Relaxed structures: amorphous Al55Ca26Si19 oxide

A learned potential made each cell by melting and quenching, and DFT then relaxed it at 0 K.

A cell of the glass, with its volume free (Al22Ca10O59Si8), relaxed in r2SCAN+rVV10:
99
Lattice="10.7876 0 0 0 10.7876 0 0 0 10.7876" pbc="T T T"
O 7.353 9.798 0.236
Al 1.531 7.879 0.459
Ca 0.753 0.329 0.617
Ca 4.983 9.27 0.641
O 10.544 4.481 0.934
O 6.934 3.988 1.145
O 5.144 7.144 1.099
O 4.12 0.677 1.295
Ca 2.047 4.163 1.298
O 2.423 6.656 1.348
O 0.469 8.934 1.474
Ca 8.482 2.577 1.971
Si 3.952 6.593 2
O 10.177 6.695 1.982
Al 7.607 9.973 1.986
O 10.668 1.83 2.171
O 8.689 8.641 2.177
O 4.133 5.028 2.41
Si 10.163 5.115 2.382
Si 10.197 8.224 2.512
O 1.848 0.375 2.748
Si 3.328 1.049 2.692
O 3.114 2.629 2.689
O 6.012 9.736 2.715
O 8.185 0.504 2.897
Ca 6.589 5.137 2.871
O 8.832 4.643 3.105
O 0.71 4.884 3.334
O 3.813 7.511 3.361
Si 0.539 1.178 3.476
O 5.712 3.212 3.743
Al 4.024 3.725 3.749
O 4.13 0.359 3.906
O 10.659 8.183 4.049
Si 5.537 10.345 4.141
O 10.423 0.031 4.198
Ca 1.82 6.85 4.333
Al 8.582 0.321 4.625
O 1.11 2.195 4.612
O 2.83 4.718 4.723
O 6.485 0.626 4.945
Al 1.023 3.967 4.865
O 5.919 6.359 4.941
Al 4.666 7.566 4.919
O 5.316 9.177 5.233
O 8.829 1.804 5.417
Al 5.881 2.429 5.374
O 3.987 2.668 5.409
Al 0.062 9.501 5.42
O 1.809 9.856 5.519
O 8.771 9.503 5.641
O 10.148 4.373 5.657
O 7.043 3.86 5.777
Al 8.692 3.357 6.022
O 3.305 7.37 5.982
Ca 9.267 6.813 6.051
Ca 2.544 1.058 6.237
Al 6.258 5.353 6.317
Al 3.317 4.03 6.417
O 0.511 7.846 6.419
O 1.569 4.048 6.623
Al 2.364 8.648 6.686
O 4.818 4.703 7.109
O 10.48 10.588 7.099
O 5.754 1.933 7.152
O 7.531 6.034 7.313
Ca 5.711 10.54 7.259
Al 10.775 4.09 7.424
Al 8.974 9.698 7.42
O 3.532 9.816 7.566
O 9.034 3.661 7.767
O 3.353 2.921 8.058
O 10.737 5.723 8.12
Al 5.158 3.196 8.218
O 0.522 2.437 8.298
Al 0.304 7.49 8.268
O 9.433 8.224 8.27
O 7.662 10.421 8.313
O 1.841 8.428 8.415
Al 0.078 0.735 8.503
Al 8.034 4.893 8.579
O 6.574 3.999 9.023
O 1.626 0.167 9.09
Al 1.984 3.017 9.144
Si 2.75 9.769 9.071
O 4.155 0.01 9.66
Al 8.075 0.246 9.924
O 9.846 0.263 9.858
O 1.465 4.487 9.868
O 8.873 5.589 9.933
O 4.997 2.458 10.1
Al 10.675 5.357 10.071
O 0.339 7.148 10.168
Ca 8.757 7.746 10.484
Si 3.932 1.341 10.571
O 7.644 1.733 10.649
O 2.474 2.078 10.626
Al 6.611 3.115 10.553
O 2.706 9.067 10.628

A cell of the glass, with its volume free (Al22Ca11O58Si7), relaxed in r2SCAN+rVV10:
98
Lattice="10.7182 0 0 0 10.7182 0 0 0 10.7182" pbc="T T T"
Al 9.586 7.055 0.071
Ca 10.005 0.098 0.345
O 9.514 2.27 0.287
O 5.55 10.008 0.28
Al 4.996 3.414 0.604
Ca 2.075 5.238 0.604
Al 6.908 8.918 0.555
O 1.167 9.55 0.626
O 6.437 4.444 0.7
Al 4.268 0.388 0.763
O 6.39 7.29 0.884
Ca 7.542 2.255 1.32
O 5.149 1.829 1.424
O 10.566 4.361 1.396
O 8.105 9.916 1.496
O 3.721 4.027 1.612
O 9.067 7.129 1.691
O 3.121 10.674 1.982
Si 1.68 9.905 2.121
Ca 7.354 5.798 2.496
O 0.436 0.104 2.639
O 2.76 5.922 2.899
O 1.722 8.528 2.991
O 8.292 3.548 3.121
Al 10.054 3.843 3.057
Si 3.891 4.747 3.086
Si 7.744 10.177 3.077
O 7.883 1.062 3.296
O 6.227 9.651 3.253
O 5.344 5.316 3.379
Ca 10.295 7.48 3.396
Ca 4.194 1.51 3.527
O 0.416 2.669 3.783
Al 2.713 7.395 3.88
Al 0.642 0.982 4.173
O 10.263 5.158 4.231
O 8.683 9.383 4.184
O 3.538 3.693 4.309
O 4.23 7.96 4.408
O 2.304 0.564 4.524
Al 7.711 2.404 4.571
O 7.837 6.344 4.645
Al 5.453 9.122 4.717
O 5.914 2.472 4.868
O 1.761 6.755 5.2
Ca 1.438 4.048 5.346
Ca 5.514 6.256 5.348
Al 8.899 5.121 5.414
O 4.884 10.686 5.362
O 10.395 0.528 5.563
O 10.041 7.53 5.617
Al 8.965 10.301 5.699
O 8.599 3.435 5.775
O 7.747 0.856 5.911
Al 8.242 7.608 5.937
O 6.501 8.235 5.861
Al 3.202 0.345 5.975
Al 4.672 3.215 5.956
Si 0.639 6.963 6.345
Al 6.073 0.857 6.468
O 3.494 1.995 6.462
O 4.494 4.777 6.729
O 0.369 5.518 7.034
O 8.396 6.046 7.02
O 8.646 9.091 6.99
O 2.854 9.919 7.181
Ca 9.745 1.975 7.326
O 5.806 2.414 7.347
O 1.027 3.035 7.408
O 3.838 7.392 7.382
O 1.156 7.984 7.484
Si 2.689 8.471 7.829
O 5.812 10.472 7.822
Ca 5.961 8.266 8.081
Al 4.035 5.733 8.155
Al 0.963 4.477 8.397
Al 8.567 5.195 8.545
Ca 2.837 2.282 8.663
O 7.379 3.986 8.699
Al 8.936 9.494 8.69
O 9.622 0.338 8.815
Si 6.206 2.933 8.829
O 2.534 5.172 8.861
O 5.435 6.218 9.112
O 10.035 4.395 9.284
O 2.65 8.485 9.436
Al 5.675 0.248 9.458
O 4.801 3.45 9.552
O 7.456 9.127 9.589
O 6.701 1.67 9.745
O 3.979 0.79 9.819
O 10.014 8.538 9.758
O 8.243 6.258 9.896
Al 1.07 8.309 10.119
O 1.28 3.296 10.191
Al 6.513 5.98 10.452
Si 10.473 3.5 10.715
O 0.621 6.721 10.705

A cell of the glass, with its volume free (Al22Ca10O59Si8), relaxed in r2SCAN+rVV10:
99
Lattice="10.7779 0 0 0 10.7779 0 0 0 10.7779" pbc="T T T"
O 1.804 8.192 0.029
Al 3.298 1.413 0.157
O 7.595 8.399 0.279
O 8.397 4.889 0.423
Si 9.128 8.751 0.75
O 1.178 5.579 0.911
O 4.398 2.573 1.021
Al 2.65 9.555 1.023
O 9.911 7.384 1.127
O 7.267 2.779 1.176
O 4.304 8.922 1.417
Ca 6.98 6.416 1.508
O 3.094 0.502 1.621
Ca 3.175 4.363 1.717
O 6.218 0.355 1.794
Al 5.814 2.089 1.887
O 8.978 9.765 2.027
Al 0.186 6.384 2.143
Ca 9.368 3.365 2.237
O 5.178 5.231 2.259
O 0.645 2.81 2.749
O 1.777 9.53 2.733
Al 7.456 10.329 2.736
O 9.713 5.441 2.887
Al 4.813 9.097 3.108
Al 2.679 0.234 3.238
O 1.191 6.82 3.447
O 5.997 2.856 3.604
O 6.537 8.99 3.565
Al 5.861 4.734 3.724
O 8.138 0.749 3.792
O 3.766 7.85 3.913
Al 2.004 8.218 3.9
O 7.201 5.812 3.983
O 4.162 10.47 3.967
O 2.625 3.866 4.124
Si 1.334 2.774 4.159
Al 8.906 6.21 4.198
O 2.145 1.369 4.425
O 8.857 7.949 4.427
Al 7.416 2.146 4.511
O 8.618 3.372 4.473
Ca 9.898 10.003 4.472
O 4.626 5.329 5.029
Al 4.353 7.093 5.342
Al 7.348 8.396 5.348
O 1.369 8.804 5.422
O 0.405 3.035 5.502
Si 3.413 4.278 5.501
Ca 4.378 1.071 5.618
O 9.744 5.649 5.754
Al 9.371 3.813 5.961
O 5.69 7.995 6.036
O 6.828 1.873 6.121
O 7.942 9.915 6.096
O 0.278 0.316 6.228
O 4.175 3.119 6.268
O 2.335 4.95 6.488
O 3.417 7.323 6.806
O 7.955 7.464 6.846
Al 1.463 9.931 6.768
Ca 1.111 6.889 6.934
Al 7.191 0.405 7.024
Al 0.313 1.887 6.971
O 7.963 4.7 7.055
Si 8.751 6.112 7.09
O 9.502 2.613 7.267
O 2.957 10.724 7.33
O 5.486 0.152 7.373
Ca 6.094 3.532 7.593
Al 4.877 7.769 7.682
O 1.384 2.96 8.114
O 0.786 8.968 8.092
Ca 9.125 9.101 8.123
Al 2.43 4.406 8.162
O 9.808 6.486 8.24
Si 4.234 10.587 8.348
O 8.146 0.444 8.492
O 5.483 6.457 8.634
O 0.081 1.033 8.802
O 4.067 4.251 8.761
O 4.581 9.06 8.832
Al 9.027 1.951 8.874
O 1.634 5.737 9.006
O 7.59 2.947 9.327
Si 0.787 2.307 9.568
Si 4.8 5.409 9.649
O 4.392 0.751 9.659
Al 0.91 9.434 9.791
O 10.161 3 10.045
Ca 10.214 5.375 10.091
O 9.984 9.406 10.288
O 6.023 4.696 10.414
O 2.082 10.574 10.369
Al 2.132 6.505 10.527
O 1.996 2.546 10.57
Si 7.341 3.785 10.688
O 3.785 6.02 10.735
Ca 5.824 9.793 10.755

A cell of the glass, with its volume free (Al22Ca11O60Si8), relaxed in r2SCAN+rVV10:
101
Lattice="10.7101 0 0 0 10.7101 0 0 0 10.7101" pbc="T T T"
O 2.685 5.022 0.046
Al 3.824 6.415 0.096
O 4.789 8.039 0.144
O 9.893 10.372 0.106
Al 0.859 7.702 0.456
O 1.274 1.321 0.589
Al 9.59 5.079 0.694
Al 5.641 10.701 0.697
Si 0.374 2.654 1.06
O 6.83 3.006 1.162
O 0.207 6.034 1.281
O 2.384 7.133 1.302
Si 5.222 2.79 1.379
Al 1.816 5.262 1.582
Al 7.738 8.817 1.605
O 4.971 1.252 1.758
O 9.721 2.148 1.798
Ca 2.997 0.153 1.921
O 4.705 6.2 1.863
O 7.063 7.206 1.883
Al 5.232 7.91 1.892
O 0.438 8.598 1.926
O 1.428 3.442 2.049
O 8.511 4.672 2.027
O 6.098 9.555 1.959
Ca 10.234 10.639 2.324
O 4.384 3.572 2.512
Al 8.423 2.929 2.799
Al 1.907 8.194 2.85
Al 7.564 5.872 2.92
O 3.75 8.622 2.931
O 8.644 9.331 2.981
O 2.619 5.106 3.267
Al 4.556 5.222 3.338
O 7.36 1.759 3.567
Al 2.627 3.273 3.622
O 1.605 9.915 3.646
O 2.733 1.485 3.715
O 6.287 4.985 3.834
O 0.166 1.254 4.22
O 9.398 3.485 4.199
Ca 7.042 10.359 4.189
O 1.437 7.267 4.298
Ca 9.908 7.937 4.417
Si 1.645 0.561 4.505
O 8.338 6.3 4.464
Al 4.249 8.146 4.56
O 5.956 8.359 4.555
O 4.071 6.41 4.745
Si 10.57 2.748 4.941
O 1.301 3.522 4.903
Al 2.326 5.895 4.878
Ca 5.855 2.428 5.128
O 3.851 3.594 5.062
Al 7.262 5.18 5.409
O 8.166 8.927 5.908
Al 6.765 7.899 6.041
O 5.374 0.261 6.117
O 1.82 0.458 6.096
O 3.652 8.82 6.063
O 7.322 3.652 6.159
O 10.323 2.299 6.511
Al 3.077 3.779 6.623
O 2.412 5.443 6.608
O 6.532 6.272 6.567
O 10.569 8.71 6.594
Si 4.747 9.752 6.95
Si 9.128 8.96 7.241
Al 0.997 1.523 7.26
Ca 4.394 6.468 7.382
O 5.828 8.596 7.44
Ca 1.773 9.05 7.508
O 2.104 2.805 7.718
Ca 8.735 3.348 7.804
O 4.376 3.932 7.936
O 10.075 5.243 7.995
O 8.695 7.592 8.124
O 8.823 10.213 8.152
O 3.822 10.049 8.276
O 1.15 0.467 8.618
Ca 1.477 5.05 8.853
Si 9.641 6.488 8.895
O 6.759 3.543 9.138
O 3.169 7.379 9.086
Ca 3.386 1.452 9.18
Si 5.249 4.085 9.305
O 0.265 7.187 9.532
O 8.83 1.811 9.55
Ca 6.81 7.376 9.606
O 5.19 5.647 9.723
Al 8.46 10.675 9.815
Al 3.551 8.987 9.86
O 8.698 5.963 10.146
Al 0.728 10.682 10.207
O 6.752 0.709 10.298
Al 7.384 2.361 10.291
O 1.783 9.257 10.394
O 4.639 3.046 10.503
O 7.74 9.102 10.603
O 10.603 3.766 10.674
O 4.057 10.502 10.692

A cell of the glass, with its volume free (Al22Ca10O57Si7), relaxed in r2SCAN+rVV10:
96
Lattice="10.6319 0 0 0 10.6319 0 0 0 10.6319" pbc="T T T"
O 3.558 7.65 0.092
O 7.154 5.203 0.263
O 6.057 1.156 0.609
Al 2.751 9.093 0.637
Al 8.554 6.222 0.76
Al 6.394 3.692 0.912
Ca 5.406 6.677 0.913
Si 5.52 10.278 0.938
O 9.249 10.173 0.985
O 7.619 7.645 1.111
Si 0.318 2.059 1.22
O 1.337 3.324 1.348
O 3.955 10.212 1.336
O 9.386 2.368 1.547
O 1.431 8.947 1.8
Al 8.176 9.047 1.896
O 5.039 4.119 1.975
Al 0.043 9.962 2.134
O 9.401 5.876 2.249
O 6.507 9.707 2.15
O 0.803 0.913 2.27
O 7.348 3.509 2.474
Si 8.697 2.665 2.981
Ca 2.875 4.043 3.001
Ca 0.656 7.115 2.968
O 9.565 8.9 3.031
O 2.78 6.371 3.155
Ca 2.856 0.248 3.349
O 5.418 6.231 3.337
Al 6.068 4.495 3.477
O 5.12 0.544 3.777
O 4.216 8.613 3.758
Al 5.747 9.586 3.796
O 8.347 1.361 3.857
O 9.622 3.65 3.852
Al 9.035 5.288 3.863
Si 4.081 6.979 3.876
O 3.309 2.246 4.463
O 7.414 5.224 4.626
O 6.903 8.754 4.743
O 9.984 6.374 4.831
O 1.301 10.145 4.793
O 5.744 3.377 4.881
Al 4.97 1.666 5.101
Ca 9.001 9.237 5.142
O 2.136 4.532 5.273
O 4.03 6.749 5.517
Al 8.271 1.527 5.623
Al 2.611 2.978 5.892
O 6.615 1.089 6.017
Al 6.997 4.074 5.998
O 1.378 7.251 6.019
Al 0.696 0.429 6.137
Ca 2.973 8.982 6.127
O 9.575 0.533 6.223
Al 2.571 5.936 6.179
Ca 6.373 7.14 6.227
Si 10.454 6.789 6.342
O 4.193 0.334 6.358
O 8.374 3.097 6.351
O 1.321 2.019 6.623
O 9.366 7.875 6.855
O 3.875 3.094 7.113
Al 5.748 0.12 7.162
O 6.614 5.022 7.379
O 10.536 5.601 7.436
O 1.432 10.08 7.457
Ca 10.237 3.317 7.563
O 6.32 9.16 7.573
O 2.851 5.599 7.862
O 3.814 8.078 8.159
Ca 3.002 1.158 8.388
Al 3.693 4.162 8.506
O 5.437 1.005 8.663
O 1.173 7.69 8.835
Si 1.025 9.313 8.835
Ca 8.344 8.315 8.883
Al 5.356 8.4 8.881
Al 6.398 5.244 9.12
O 6.434 7.027 9.062
O 10.12 9.719 9.134
Al 0.2 5.954 9.226
Al 2.848 6.891 9.218
O 8.011 0.881 9.37
O 2.688 3.104 9.484
O 10.559 4.171 9.558
O 4.732 5.044 9.61
Si 6.563 1.514 9.695
O 6.599 3.122 9.853
O 2.099 9.952 9.881
O 9.457 6.691 9.989
Al 9.509 0.407 10.097
O 1.765 5.738 10.212
O 0.224 1.49 10.333
Al 1.479 4.001 10.331
O 5.792 9.342 10.3

A cell of the glass, with its volume free (Al22Ca10O59Si8), relaxed in r2SCAN+rVV10:
99
Lattice="10.8167 0 0 0 10.8167 0 0 0 10.8167" pbc="T T T"
Si 8.641 1.573 0.166
Si 7.667 7.183 0.167
O 3.773 5.69 0.251
O 4.578 2.684 0.379
O 8.412 5.761 0.367
O 7.454 0.537 0.514
O 6.107 7.049 0.512
O 1.128 6.182 0.717
O 10.048 1.015 0.825
O 8.21 3.028 0.779
Al 0.667 4.45 0.767
Al 3.693 4.034 1.106
O 8.352 8.324 1.125
O 2.07 3.525 1.318
O 0.304 9.489 1.251
Al 4.875 6.364 1.465
O 3.999 9.55 1.545
Al 8.639 4.492 1.603
Ca 2.441 1.246 1.883
Ca 10.619 7.357 1.983
Si 10.387 10.71 1.982
O 10.281 4.664 2.092
Ca 6.233 1.206 2.318
O 4.668 4.805 2.389
Si 7.96 9.011 2.582
O 6.463 9.545 2.717
O 9.014 10.245 2.757
O 7.522 4.685 2.889
O 0.55 0.631 3.026
O 4.211 1.426 3.006
O 4.615 7.23 3.021
Al 4.782 9.047 2.967
O 8.306 7.788 3.589
Al 4.547 5.646 3.948
O 0.634 6.923 3.94
O 1.523 3.047 4.193
Ca 0.129 4.737 4.242
Si 7.371 4.818 4.452
O 4.249 9.784 4.461
Al 0.646 1.511 4.559
Al 4.178 0.997 4.691
O 9.879 2.52 4.658
O 6.079 0.782 4.816
O 5.987 5.493 4.912
O 3.216 5.135 4.965
O 2.354 0.949 5.233
O 7.4 3.349 5.224
O 8.641 5.617 5.165
Al 8.447 7.852 5.322
Al 2.7 3.328 5.432
Al 0.804 7.764 5.402
O 8.023 9.694 5.455
O 4.261 2.576 5.614
O 0.029 0.336 5.848
Si 8.783 2.629 5.809
O 1.854 9.088 5.786
Si 7.039 0.119 5.883
O 10.055 8.358 5.934
Al 3.608 9.033 5.88
O 8.26 1.164 6.347
O 4.202 7.485 6.38
Al 9.587 10.106 6.413
Al 3.166 6.079 6.465
O 1.43 6.562 6.61
Al 1.741 10.764 6.586
O 1.801 3.681 6.945
O 7.853 7.288 6.893
O 9.241 3.593 7.032
Al 8.44 5.395 6.962
Ca 5.655 3.363 7.077
O 3.577 10.332 7.064
O 6.326 10.527 7.267
O 4.071 5.071 7.646
O 7.052 4.925 7.932
O 9.712 5.979 7.994
Ca 5.861 6.853 8.022
O 9.126 9.659 8.034
Al 4.834 10.73 8.148
O 1.206 0.327 8.194
Al 0.575 6.435 8.178
Al 9.152 7.862 8.228
Al 2.664 4.256 8.352
Ca 0.27 2.301 8.486
O 4.918 1.587 8.729
O 0.03 7.902 8.91
O 1.921 5.716 9.028
O 8.84 1.709 9.387
O 2.731 2.902 9.392
Ca 8.68 4.086 9.432
Ca 7.463 10.276 9.364
O 7.819 7.741 9.471
O 5.165 9.638 9.477
Ca 0.812 9.728 9.802
Si 3.866 1.897 9.95
O 10.764 3.858 10.116
O 2.733 8.335 10.175
O 3.189 0.488 10.472
Al 2.385 6.66 10.472
Al 3.863 9.597 10.665
